Relaxed structures: F-43m ZnSe(110) on Fd-3m CoAl2O4(110)

2 cells of ZnSe(110) on 1 of CoAl2O4(110), with [001] along [1-10]; the film is strained by +1.1% and +1.1% in the plane and −0.7% along its normal. The learned potential PET-MAD placed the film on the substrate, for up to three pairs of terminations. DFT then relaxed up to 6 Å on each side of the interface, with the rest of the substrate held and the rest of the film rigid, and the same atoms of each slab alone.

The interface (28 Al, 14 Co, 56 O, 20 Se and 20 Zn atoms), relaxed in r2SCAN+rVV10:
138
Lattice="5.7049 0 0 0 8.0679 0 0 0 53.76" pbc="T T F"
O 2.859 3.457 7.056
O 2.854 6.868 7.536
Al 2.854 5.051 7.582
Co 2.853 2.072 8.359
O 1.371 0.87 8.807
O 4.334 0.868 8.808
O 1.527 5.236 8.81
O 4.176 5.238 8.813
Co 5.703 4.154 8.943
Al 1.568 7.185 8.878
Al 4.139 7.184 8.881
O 0.001 7.143 9.867
Al 0 1.057 10.007
O 2.852 6.906 10.158
O 0 2.91 10.313
O 2.853 3.168 10.312
Al 2.852 5.024 10.275
O 1.244 1.122 11.592
O 4.46 1.121 11.591
Al 1.44 2.994 11.585
Al 4.265 2.995 11.585
O 1.56 4.929 11.619
O 4.144 4.93 11.62
Co 0 6.098 11.58
Co 2.852 0.091 11.659
O 0 2.91 12.854
O 2.852 3.141 12.854
Al 0 1.008 13.017
Al 2.852 5.042 13.017
O 2.852 6.944 13.181
O 0 7.175 13.181
O 1.263 0.893 14.443
O 4.442 0.893 14.443
Co 2.852 2.017 14.443
Co 0 4.034 14.443
O 1.59 5.158 14.443
O 4.115 5.158 14.443
Al 1.426 7.059 14.443
Al 4.279 7.059 14.443
O 2.852 6.944 15.706
O 0 7.175 15.706
Al 0 1.008 15.87
Al 2.852 5.042 15.87
O 0 2.91 16.033
O 2.852 3.141 16.033
Co 2.852 0 17.296
O 1.263 1.124 17.296
O 4.442 1.124 17.296
Al 1.426 3.025 17.296
Al 4.279 3.025 17.296
O 1.59 4.927 17.296
O 4.115 4.927 17.296
Co 0 6.051 17.296
O 0 2.91 18.559
O 2.852 3.141 18.559
Al 0 1.008 18.722
Al 2.852 5.042 18.722
O 2.852 6.944 18.886
O 0 7.175 18.886
O 1.263 0.893 20.148
O 4.442 0.893 20.148
Co 2.852 2.017 20.148
Co 0 4.034 20.148
O 1.59 5.158 20.148
O 4.115 5.158 20.148
Al 1.426 7.059 20.148
Al 4.279 7.059 20.148
O 2.852 6.944 21.411
O 0 7.175 21.411
Al 0 1.008 21.574
Al 2.852 5.042 21.574
O 0 2.91 21.738
O 2.852 3.141 21.738
Co 2.855 0.093 22.931
O 1.239 1.135 23.01
O 4.47 1.137 22.999
Al 1.425 3.011 23.012
Al 4.282 3.013 23.015
O 1.571 4.92 22.97
O 4.128 4.92 22.957
Co 5.703 6.062 23.008
O 0.008 2.955 24.346
O 2.849 3.147 24.267
Al 2.85 5.012 24.322
O 2.843 6.899 24.436
Al 0.007 1.069 24.553
O 0.018 7.116 24.695
Al 4.176 7.136 25.646
O 4.314 0.829 25.699
O 4.159 5.19 25.689
Al 1.552 7.135 25.707
O 1.359 0.818 25.76
O 1.588 5.224 25.793
Co 2.828 2.026 25.983
Co 0.029 4.077 25.984
Al 2.94 5.009 27.016
O 2.922 6.864 27.091
O 2.751 3.34 27.418
Se 5.27 4.955 28.576
Se 5.37 0.963 28.653
Zn 3.863 2.803 28.929
Zn 3.899 7.196 28.901
Zn 0.867 0.915 30.723
Zn 0.918 4.92 30.683
Se 2.316 6.955 30.71
Se 2.314 2.916 30.791
Se 5.161 0.9 32.724
Zn 3.777 2.931 32.732
Se 5.183 4.949 32.676
Zn 3.754 6.953 32.704
Zn 0.904 0.907 34.688
Se 2.316 2.923 34.688
Zn 0.904 4.941 34.688
Se 2.316 6.957 34.688
Se 5.168 0.906 36.67
Zn 3.757 2.924 36.671
Se 5.168 4.94 36.67
Zn 3.757 6.958 36.671
Zn 0.904 0.907 38.653
Se 2.316 2.923 38.653
Zn 0.904 4.941 38.653
Se 2.316 6.957 38.653
Se 5.168 0.906 40.635
Zn 3.757 2.924 40.636
Se 5.168 4.94 40.635
Zn 3.757 6.958 40.636
Zn 0.914 0.913 42.593
Se 2.331 2.929 42.631
Zn 0.914 4.947 42.593
Se 2.331 6.963 42.631
Se 5.163 0.916 44.58
Se 5.163 4.95 44.58
Zn 3.748 2.933 44.669
Zn 3.748 6.967 44.669
Zn 1.317 0.917 46.092
Zn 1.317 4.951 46.092
Se 2.43 2.933 46.712
Se 2.43 6.967 46.712

The strained slab of F-43m ZnSe(110) alone (20 Se and 20 Zn atoms), relaxed in r2SCAN+rVV10:
40
Lattice="5.7049 0 0 0 8.0679 0 0 0 32" pbc="T T F"
Se 5.278 0.915 6.949
Se 5.278 4.949 6.949
Zn 4.165 2.932 7.569
Zn 4.165 6.966 7.569
Zn 0.891 0.914 8.992
Zn 0.891 4.949 8.992
Se 2.306 2.931 9.082
Se 2.306 6.965 9.082
Se 5.179 0.91 11.032
Se 5.179 4.944 11.032
Zn 3.762 2.928 11.067
Zn 3.762 6.962 11.067
Zn 0.899 0.905 13.027
Se 2.31 2.921 13.026
Zn 0.899 4.939 13.027
Se 2.31 6.955 13.026
Se 5.163 0.904 15.009
Zn 3.752 2.922 15.009
Se 5.163 4.938 15.009
Zn 3.752 6.956 15.009
Zn 0.899 0.905 16.992
Se 2.31 2.921 16.991
Zn 0.899 4.939 16.992
Se 2.31 6.955 16.991
Se 5.163 0.904 18.974
Zn 3.752 2.922 18.974
Se 5.163 4.938 18.974
Zn 3.752 6.956 18.974
Zn 0.909 0.911 20.932
Zn 0.909 4.945 20.932
Se 2.325 2.927 20.969
Se 2.325 6.961 20.969
Se 5.158 0.914 22.919
Se 5.158 4.948 22.919
Zn 3.743 2.932 23.007
Zn 3.743 6.965 23.007
Zn 1.312 0.915 24.431
Zn 1.312 4.949 24.431
Se 2.425 2.932 25.051
Se 2.425 6.965 25.051
